Relaxed structures: P63/mmc MoSe2(0001) on F-43m LiAlSi(110)

10 cells of MoSe2(0001) on 4 of LiAlSi(110), with [1-100] along [001]; the film is strained by +3.1% and +1.0% in the plane and −0.7% along its normal. The learned potential PET-MAD placed the film on the substrate, for up to three pairs of terminations. DFT then relaxed up to 6 Å on each side of the interface, with the rest of the substrate held and the rest of the film rigid, and the same atoms of each slab alone.

The interface (44 Al, 44 Li, 40 Mo, 80 Se and 44 Si atoms), relaxed in r2SCAN+rVV10:
252
Lattice="0 5.9088 0 -16.7125 0 0 0 0 60.48" pbc="T T F"
Li -16.71 0.161 6.685
Li -12.532 0.161 6.685
Li -8.354 0.161 6.685
Li -4.176 0.161 6.685
Si -14.622 4.47 6.936
Si -10.444 4.47 6.936
Si -6.266 4.47 6.936
Si -2.087 4.47 6.936
Al -12.533 3.345 7.473
Al -8.355 3.345 7.473
Al -4.177 3.345 7.473
Al 0.001 3.345 7.473
Al -14.619 5.857 9.041
Al -10.441 5.857 9.041
Al -6.263 5.857 9.041
Al -2.085 5.857 9.041
Si -16.709 1.431 9.072
Si -12.531 1.431 9.072
Si -8.353 1.431 9.072
Si -4.175 1.431 9.072
Li -14.622 2.922 9.139
Li -10.444 2.922 9.139
Li -6.266 2.922 9.139
Li -2.088 2.922 9.139
Li -12.533 0.005 11.175
Li -8.355 0.005 11.175
Li -4.177 0.005 11.175
Li 0.001 0.005 11.175
Al -16.71 2.965 11.164
Al -12.532 2.965 11.164
Al -8.354 2.965 11.164
Al -4.176 2.965 11.164
Si -14.621 4.444 11.189
Si -10.443 4.444 11.189
Si -6.265 4.444 11.189
Si -2.087 4.444 11.189
Al -14.623 0 13.25
Al -10.445 0 13.25
Al -6.267 0 13.25
Al -2.089 0 13.25
Si -12.534 1.477 13.25
Si -8.356 1.477 13.25
Si -4.178 1.477 13.25
Si 0 1.477 13.25
Li -14.623 2.954 13.25
Li -10.445 2.954 13.25
Li -6.267 2.954 13.25
Li -2.089 2.954 13.25
Li -12.534 0 15.339
Li -8.356 0 15.339
Li -4.178 0 15.339
Li 0 0 15.339
Al -12.534 2.954 15.339
Al -8.356 2.954 15.339
Al -4.178 2.954 15.339
Al 0 2.954 15.339
Si -14.623 4.432 15.339
Si -10.445 4.432 15.339
Si -6.267 4.432 15.339
Si -2.089 4.432 15.339
Al -14.623 0 17.428
Al -10.445 0 17.428
Al -6.267 0 17.428
Al -2.089 0 17.428
Si -12.534 1.477 17.428
Si -8.356 1.477 17.428
Si -4.178 1.477 17.428
Si 0 1.477 17.428
Li -14.623 2.954 17.428
Li -10.445 2.954 17.428
Li -6.267 2.954 17.428
Li -2.089 2.954 17.428
Li -12.534 0 19.517
Li -8.356 0 19.517
Li -4.178 0 19.517
Li 0 0 19.517
Al -12.534 2.954 19.517
Al -8.356 2.954 19.517
Al -4.178 2.954 19.517
Al 0 2.954 19.517
Si -14.623 4.432 19.517
Si -10.445 4.432 19.517
Si -6.267 4.432 19.517
Si -2.089 4.432 19.517
Al -14.623 0 21.606
Al -10.445 0 21.606
Al -6.267 0 21.606
Al -2.089 0 21.606
Si -12.534 1.477 21.606
Si -8.356 1.477 21.606
Si -4.178 1.477 21.606
Si 0 1.477 21.606
Li -14.623 2.954 21.606
Li -10.445 2.954 21.606
Li -6.267 2.954 21.606
Li -2.089 2.954 21.606
Li -8.355 0.005 23.702
Li -4.178 0.015 23.713
Li -0.002 0.007 23.704
Al -12.535 2.96 23.699
Al -8.355 2.963 23.702
Al -4.178 2.966 23.706
Al -0.003 2.963 23.702
Si -14.626 4.437 23.679
Si -10.444 4.437 23.679
Si -6.266 4.443 23.681
Si -2.092 4.444 23.681
Li -12.535 5.908 23.696
Li -14.627 2.893 25.702
Li -10.444 2.892 25.7
Li -6.266 2.909 25.715
Li -2.092 2.911 25.717
Si -12.535 1.401 25.823
Si -8.356 1.412 25.833
Si -0.002 1.415 25.835
Al -14.63 5.862 25.815
Al -10.441 5.861 25.814
Al -6.262 5.878 25.818
Al -2.095 5.879 25.818
Si -4.179 1.428 25.85
Al -12.535 3.291 27.415
Al -8.36 3.298 27.443
Al 0 3.3 27.448
Al -4.179 3.313 27.476
Si -10.457 4.45 27.894
Si -14.612 4.451 27.893
Si -6.283 4.472 27.885
Si -2.078 4.477 27.885
Li -16.655 0.142 28.392
Li -12.532 0.132 28.358
Li -8.411 0.139 28.387
Li -4.189 0.145 28.454
Se -14.166 2.864 31.026
Se -10.813 2.864 31.024
Se -7.466 2.872 31.043
Se -0.799 2.873 31.045
Se -15.862 5.849 31.047
Se -12.491 5.841 31.031
Se -9.118 5.847 31.044
Se -4.132 2.878 31.06
Se -5.778 5.859 31.082
Se -2.483 5.86 31.086
Mo -12.489 3.859 32.647
Mo -14.168 0.918 32.671
Mo -10.811 0.917 32.669
Mo -7.462 0.925 32.706
Mo -4.131 0.933 32.744
Mo -0.802 0.926 32.712
Mo -15.83 3.869 32.662
Mo -9.148 3.867 32.659
Mo -5.805 3.884 32.685
Mo -2.461 3.885 32.687
Se -14.155 2.88 34.296
Se -10.822 2.879 34.295
Se -7.485 2.894 34.316
Se -4.133 2.91 34.336
Se -0.78 2.896 34.319
Se -15.825 5.828 34.311
Se -12.489 5.824 34.289
Se -9.152 5.827 34.307
Se -5.81 5.834 34.348
Se -2.456 5.834 34.352
Se -14.161 0.931 37.526
Se -10.819 0.931 37.526
Se -7.476 0.931 37.526
Se -4.134 0.931 37.526
Se -0.791 0.931 37.526
Se -15.832 3.885 37.526
Se -12.49 3.885 37.526
Se -9.147 3.885 37.526
Se -5.805 3.885 37.526
Se -2.462 3.885 37.526
Mo -14.161 2.894 39.165
Mo -10.819 2.894 39.165
Mo -7.476 2.894 39.165
Mo -4.134 2.894 39.165
Mo -0.791 2.894 39.165
Mo -15.832 5.849 39.165
Mo -12.49 5.849 39.165
Mo -9.147 5.849 39.165
Mo -5.805 5.849 39.165
Mo -2.462 5.849 39.165
Se -14.161 0.931 40.803
Se -10.819 0.931 40.803
Se -7.476 0.931 40.803
Se -4.134 0.931 40.803
Se -0.791 0.931 40.803
Se -15.833 3.885 40.803
Se -12.49 3.885 40.803
Se -9.148 3.885 40.803
Se -5.805 3.885 40.803
Se -2.463 3.885 40.803
Se -14.159 2.895 44.041
Se -10.817 2.895 44.041
Se -7.474 2.895 44.041
Se -4.132 2.895 44.041
Se -0.789 2.895 44.041
Se -15.83 5.849 44.041
Se -12.488 5.849 44.041
Se -9.145 5.849 44.041
Se -5.803 5.849 44.041
Se -2.46 5.849 44.041
Mo -14.159 0.931 45.679
Mo -10.817 0.931 45.679
Mo -7.474 0.931 45.679
Mo -4.132 0.931 45.679
Mo -0.789 0.931 45.679
Mo -15.83 3.885 45.679
Mo -12.488 3.885 45.679
Mo -9.145 3.885 45.679
Mo -5.803 3.885 45.679
Mo -2.46 3.885 45.679
Se -14.159 2.895 47.318
Se -10.817 2.895 47.318
Se -7.474 2.895 47.318
Se -4.132 2.895 47.318
Se -0.789 2.895 47.318
Se -15.831 5.849 47.318
Se -12.488 5.849 47.318
Se -9.146 5.849 47.318
Se -5.803 5.849 47.318
Se -2.461 5.849 47.318
Se -14.158 0.949 50.562
Se -10.815 0.949 50.562
Se -7.473 0.949 50.562
Se -4.13 0.949 50.562
Se -0.788 0.949 50.562
Se -15.829 3.903 50.562
Se -12.486 3.903 50.562
Se -9.144 3.903 50.562
Se -5.801 3.903 50.562
Se -2.459 3.903 50.562
Mo -14.157 2.91 52.19
Mo -10.814 2.91 52.19
Mo -7.472 2.91 52.19
Mo -4.129 2.91 52.19
Mo -0.787 2.91 52.19
Mo -15.828 5.864 52.19
Mo -12.486 5.864 52.19
Mo -9.143 5.864 52.19
Mo -5.801 5.864 52.19
Mo -2.458 5.864 52.19
Se -14.155 0.948 53.824
Se -10.813 0.948 53.824
Se -7.471 0.948 53.824
Se -4.128 0.948 53.824
Se -0.785 0.948 53.824
Se -15.827 3.902 53.824
Se -12.484 3.902 53.824
Se -9.142 3.902 53.824
Se -5.799 3.902 53.824
Se -2.457 3.902 53.824

The strained slab of P63/mmc MoSe2(0001) alone (40 Mo and 80 Se atoms), relaxed in r2SCAN+rVV10:
120
Lattice="0 5.9088 0 -16.7125 0 0 0 0 35.84" pbc="T T F"
Se -14.159 2.857 6.525
Se -10.817 2.857 6.525
Se -7.474 2.857 6.525
Se -4.132 2.857 6.525
Se -0.789 2.857 6.525
Se -15.83 5.811 6.525
Se -12.488 5.811 6.525
Se -9.145 5.811 6.525
Se -5.803 5.811 6.525
Se -2.46 5.811 6.525
Mo -14.159 0.894 8.158
Mo -10.816 0.894 8.158
Mo -7.474 0.894 8.158
Mo -4.131 0.894 8.158
Mo -0.789 0.894 8.158
Mo -15.83 3.848 8.158
Mo -12.488 3.848 8.158
Mo -9.145 3.848 8.158
Mo -5.803 3.848 8.158
Mo -2.46 3.848 8.158
Se -14.159 2.857 9.793
Se -10.816 2.857 9.793
Se -7.474 2.857 9.793
Se -4.132 2.857 9.793
Se -0.789 2.857 9.793
Se -15.83 5.811 9.793
Se -12.488 5.811 9.793
Se -9.145 5.811 9.793
Se -5.803 5.811 9.793
Se -2.46 5.811 9.793
Se -14.162 0.917 13.023
Se -10.82 0.917 13.023
Se -7.478 0.917 13.023
Se -4.135 0.917 13.023
Se -0.793 0.917 13.023
Se -15.834 3.872 13.023
Se -12.491 3.872 13.023
Se -9.149 3.872 13.023
Se -5.806 3.872 13.023
Se -2.464 3.872 13.023
Mo -14.162 2.881 14.662
Mo -10.82 2.881 14.662
Mo -7.478 2.881 14.662
Mo -4.135 2.881 14.662
Mo -0.793 2.881 14.662
Mo -15.834 5.835 14.662
Mo -12.491 5.835 14.662
Mo -9.149 5.835 14.662
Mo -5.806 5.835 14.662
Mo -2.464 5.835 14.662
Se -14.163 0.917 16.3
Se -10.82 0.917 16.3
Se -7.478 0.917 16.3
Se -4.135 0.917 16.3
Se -0.793 0.917 16.3
Se -15.834 3.872 16.3
Se -12.492 3.872 16.3
Se -9.149 3.872 16.3
Se -5.806 3.872 16.3
Se -2.464 3.872 16.3
Se -14.161 2.881 19.538
Se -10.818 2.881 19.538
Se -7.476 2.881 19.538
Se -4.133 2.881 19.538
Se -0.791 2.881 19.538
Se -15.832 5.836 19.538
Se -12.489 5.836 19.538
Se -9.147 5.836 19.538
Se -5.804 5.836 19.538
Se -2.462 5.836 19.538
Mo -14.161 0.918 21.176
Mo -10.818 0.918 21.176
Mo -7.476 0.918 21.176
Mo -4.133 0.918 21.176
Mo -0.79 0.918 21.176
Mo -15.832 3.872 21.176
Mo -12.489 3.872 21.176
Mo -9.147 3.872 21.176
Mo -5.804 3.872 21.176
Mo -2.462 3.872 21.176
Se -14.161 2.882 22.815
Se -10.818 2.882 22.815
Se -7.476 2.882 22.815
Se -4.133 2.882 22.815
Se -0.791 2.882 22.815
Se -15.832 5.836 22.815
Se -12.489 5.836 22.815
Se -9.147 5.836 22.815
Se -5.805 5.836 22.815
Se -2.462 5.836 22.815
Se -14.159 0.935 26.059
Se -10.817 0.935 26.059
Se -7.474 0.935 26.059
Se -4.132 0.935 26.059
Se -0.789 0.935 26.059
Se -15.83 3.889 26.059
Se -12.488 3.889 26.059
Se -9.145 3.889 26.059
Se -5.803 3.889 26.059
Se -2.46 3.889 26.059
Mo -14.158 2.897 27.687
Mo -10.816 2.897 27.687
Mo -7.473 2.897 27.687
Mo -4.131 2.897 27.687
Mo -0.788 2.897 27.687
Mo -15.83 5.851 27.687
Mo -12.487 5.851 27.687
Mo -9.145 5.851 27.687
Mo -5.802 5.851 27.687
Mo -2.46 5.851 27.687
Se -14.157 0.934 29.32
Se -10.814 0.934 29.32
Se -7.472 0.934 29.32
Se -4.129 0.934 29.32
Se -0.787 0.934 29.32
Se -15.828 3.889 29.32
Se -12.486 3.889 29.32
Se -9.143 3.889 29.32
Se -5.801 3.889 29.32
Se -2.458 3.889 29.32
